Relaxed structures: R-3c NaNO3(10-11) on P63mc ZnO(11-20)

2 cells of NaNO3(10-11) on 2 of ZnO(11-20), with [1-210] along [0001]; the film is strained by +3.3% and +1.5% in the plane and −0.1% along its normal. The learned potential PET-MAD placed the film on the substrate, for up to three pairs of terminations. DFT then relaxed up to 6 Å on each side of the interface, with the rest of the substrate held and the rest of the film rigid, and the same atoms of each slab alone.

The interface (18 N, 18 Na, 110 O and 56 Zn atoms), relaxed in r2SCAN+rVV10:
202
Lattice="5.2019 0 0 0 11.1961 0 0 0 56" pbc="T T F"
O 3.242 0.98 7.5
O 0.642 4.628 7.502
O 3.242 6.578 7.5
O 0.642 10.227 7.502
Zn 5.065 0.711 7.745
Zn 2.465 4.895 7.748
Zn 5.065 6.309 7.745
Zn 2.465 10.493 7.748
O 0.631 1.843 9.121
Zn 2.601 1.911 9.07
Zn 0 3.692 9.069
O 3.232 3.761 9.12
O 0.631 7.442 9.121
Zn 2.601 7.509 9.07
Zn 0 9.29 9.069
O 3.232 9.359 9.12
O 3.218 0.95 10.718
O 0.618 4.651 10.718
O 3.218 6.548 10.718
O 0.618 10.249 10.718
Zn 5.193 0.916 10.751
Zn 2.592 4.683 10.753
Zn 5.193 6.514 10.751
Zn 2.592 10.281 10.753
O 0.627 1.866 12.34
Zn 2.603 1.866 12.34
Zn 0.002 3.732 12.34
O 3.228 3.732 12.34
O 0.627 7.464 12.34
Zn 2.603 7.464 12.34
Zn 0.002 9.33 12.34
O 3.228 9.33 12.34
Zn 0.002 0.933 13.956
O 3.228 0.933 13.956
O 0.627 4.665 13.956
Zn 2.603 4.665 13.956
Zn 0.002 6.531 13.956
O 3.228 6.531 13.956
O 0.627 10.263 13.956
Zn 2.603 10.263 13.956
O 0.627 1.866 15.572
Zn 2.603 1.866 15.572
Zn 0.002 3.732 15.572
O 3.228 3.732 15.572
O 0.627 7.464 15.572
Zn 2.603 7.464 15.572
Zn 0.002 9.33 15.572
O 3.228 9.33 15.572
Zn 0.002 0.933 17.188
O 3.228 0.933 17.188
O 0.627 4.665 17.188
Zn 2.603 4.665 17.188
Zn 0.002 6.531 17.188
O 3.228 6.531 17.188
O 0.627 10.263 17.188
Zn 2.603 10.263 17.188
O 0.627 1.866 18.804
Zn 2.603 1.866 18.804
Zn 0.002 3.732 18.804
O 3.228 3.732 18.804
O 0.627 7.464 18.804
Zn 2.603 7.464 18.804
Zn 0.002 9.33 18.804
O 3.228 9.33 18.804
Zn 0.002 0.933 20.42
O 3.228 0.933 20.42
O 0.627 4.665 20.42
Zn 2.603 4.665 20.42
Zn 0.002 6.531 20.42
O 3.228 6.531 20.42
O 0.627 10.263 20.42
Zn 2.603 10.263 20.42
O 0.627 1.866 22.037
Zn 2.603 1.866 22.037
Zn 0.002 3.732 22.037
O 3.228 3.732 22.037
O 0.627 7.464 22.037
Zn 2.603 7.464 22.037
Zn 0.002 9.33 22.037
O 3.228 9.33 22.037
O 3.234 0.936 23.644
O 3.229 6.516 23.633
O 0.623 10.278 23.634
Zn 2.593 10.273 23.63
Zn 0.007 0.949 23.665
O 0.629 4.657 23.663
Zn 2.608 4.654 23.667
Zn 0.001 6.525 23.66
Zn 2.6 1.882 25.227
Zn 2.578 7.448 25.234
O 3.207 9.311 25.214
Zn 5.176 9.293 25.199
O 0.626 1.881 25.284
O 3.227 3.741 25.3
Zn 0.004 3.755 25.289
O 0.602 7.432 25.3
O 3.236 0.911 26.844
O 3.212 6.513 26.833
O 0.591 10.269 26.796
Zn 2.554 10.255 26.821
Zn 0.006 0.925 26.922
O 0.632 4.659 26.946
Zn 2.613 4.673 26.965
Zn 5.175 6.524 26.986
Zn 2.5 2.05 28.196
Zn 5.022 9.21 28.217
Zn 2.424 7.487 28.33
Zn 5.115 3.548 28.371
O 3.138 9.275 28.365
O 0.675 1.828 28.52
O 3.26 3.721 28.545
O 0.544 7.501 28.572
O 3.345 6.538 29.877
O 0.406 10.427 29.919
Na 2.615 10.028 30.315
O 1.607 5.429 30.624
N 0.014 0.096 30.748
O 4.053 0.538 30.697
N 2.739 5.884 30.793
Na 0.029 7.101 31.11
O 0.817 0.462 31.637
O 4.794 3.206 31.623
Na 2.707 2.152 31.83
O 1.743 8.518 31.811
O 3.358 5.748 31.865
O 3.734 9.082 32.449
N 2.514 8.913 32.721
N 0.004 3.365 32.782
O 1.233 3.374 33.04
O 4.387 3.492 33.734
O 0.646 6.411 33.748
O 3.222 0.747 33.763
O 2.07 9.191 33.85
Na 0 10.558 33.781
Na 2.601 5.048 33.878
N 2.613 0.956 34.837
N 0.026 6.622 34.809
O 3.977 6.703 34.805
O 1.364 0.953 34.86
O 1.949 4.122 35.849
O 4.55 9.72 35.849
O 3.256 1.163 35.889
Na 0.004 2.645 35.866
O 0.655 6.761 35.889
Na 2.605 8.243 35.866
N 2.581 4.333 36.917
O 3.846 4.338 36.917
O 1.245 9.936 36.917
N 5.182 9.931 36.917
O 0.658 1.914 37.947
O 3.259 7.512 37.947
Na 2.603 0.429 37.97
O 1.946 4.544 37.986
Na 0.002 6.027 37.97
O 4.547 10.142 37.986
N 0.018 2.127 39.018
O 3.965 2.121 39.016
O 1.364 7.719 39.016
N 2.619 7.725 39.018
O 4.55 5.288 40.049
O 1.949 10.886 40.049
O 0.655 2.329 40.089
Na 2.605 3.812 40.067
O 3.256 7.927 40.089
Na 0.004 9.41 40.067
O 1.245 5.504 41.117
N 5.182 5.499 41.118
N 2.581 11.097 41.118
O 3.846 11.102 41.117
O 3.259 3.081 42.148
O 0.658 8.679 42.148
O 1.946 0.112 42.187
Na 0.002 1.595 42.171
O 4.547 5.71 42.187
Na 2.603 7.194 42.171
O 1.392 3.238 43.243
N 2.641 3.268 43.216
O 3.98 8.836 43.22
N 0.03 8.872 43.21
O 4.599 0.576 44.112
O 3.294 3.481 44.261
O 1.953 6.271 44.27
O 0.659 9.1 44.27
Na 2.6 10.472 44.283
Na 5.197 4.929 44.352
N 5.113 0.855 45.215
N 2.549 6.589 45.331
O 3.807 6.588 45.349
O 1.154 0.891 45.354
O 4.367 1.092 46.193
Na 2.553 2.691 46.311
O 1.908 6.896 46.347
Na 5.167 8.213 46.316
O 0.528 3.88 46.386
O 3.178 9.617 46.517
N 0.13 3.327 47.443
O 1.24 9.907 47.45
N 2.489 10.067 47.456
O 4.165 3.424 47.82
O 0.952 2.622 48.1
Na 5.166 0.502 48.274
O 3.015 10.693 48.397

The strained slab of R-3c NaNO3(10-11) alone (18 N, 18 Na and 54 O atoms), relaxed in r2SCAN+rVV10:
90
Lattice="5.2019 0 0 0 11.1961 0 0 0 32" pbc="T T F"
Na 2.507 9.293 6.713
O 0.325 10.215 6.665
O 3.535 7.217 6.936
O 1.54 6.418 7.167
N 2.713 6.49 7.561
N 5.016 10.879 7.589
O 3.77 11.062 7.616
O 0.528 0.152 8.505
O 3.108 5.886 8.588
Na 2.493 1.561 8.699
O 4.452 2.864 8.684
Na 5.128 7.123 8.687
O 1.749 8.7 8.834
O 1.156 3.203 9.657
N 5.099 3.193 9.689
O 3.739 8.899 9.679
N 2.495 8.939 9.811
O 3.222 0.703 10.745
Na 2.562 4.859 10.658
O 0.675 6.336 10.74
Na 5.166 10.527 10.742
O 4.511 3.52 10.755
O 1.972 9.238 10.906
O 3.966 6.557 11.744
N 2.589 0.923 11.805
O 1.339 0.964 11.79
N 0.014 6.53 11.789
Na 5.168 2.599 12.847
O 1.911 4.075 12.829
Na 2.567 8.197 12.847
O 4.512 9.673 12.829
O 3.218 1.116 12.869
O 0.617 6.715 12.869
N 2.543 4.286 13.898
O 3.808 4.291 13.897
O 1.207 9.889 13.897
N 5.144 9.885 13.898
O 0.62 1.868 14.928
O 3.221 7.466 14.928
Na 2.564 0.383 14.951
O 1.909 4.498 14.966
Na 5.165 5.981 14.951
O 4.509 10.096 14.966
O 3.927 2.075 15.996
N 5.181 2.08 15.998
O 1.326 7.673 15.996
N 2.58 7.678 15.998
Na 2.567 3.765 17.047
O 4.512 5.242 17.03
Na 5.168 9.364 17.047
O 1.911 10.84 17.03
O 0.617 2.283 17.07
O 3.218 7.881 17.07
O 1.207 5.458 18.098
N 5.144 5.453 18.098
N 2.543 11.051 18.098
O 3.808 11.056 18.098
O 3.221 3.034 19.128
O 0.62 8.632 19.128
O 1.909 0.066 19.167
Na 5.165 1.549 19.151
O 4.509 5.664 19.167
Na 2.564 7.147 19.151
O 1.354 3.192 20.223
N 2.603 3.221 20.197
O 3.942 8.79 20.201
N 5.194 8.826 20.19
O 4.561 0.529 21.093
O 3.256 3.435 21.241
O 0.621 9.053 21.25
Na 5.16 4.883 21.332
O 1.915 6.225 21.25
Na 2.562 10.426 21.263
N 5.075 0.808 22.195
O 1.116 0.845 22.334
N 2.511 6.542 22.312
O 3.769 6.541 22.329
O 4.329 1.046 23.173
Na 2.515 2.644 23.291
O 1.87 6.85 23.327
Na 5.129 8.166 23.296
O 0.491 3.833 23.366
O 3.14 9.57 23.498
N 0.092 3.28 24.424
O 1.202 9.86 24.43
N 2.451 10.021 24.436
O 4.127 3.378 24.8
O 0.914 2.575 25.08
Na 5.128 0.456 25.254
O 2.977 10.646 25.377
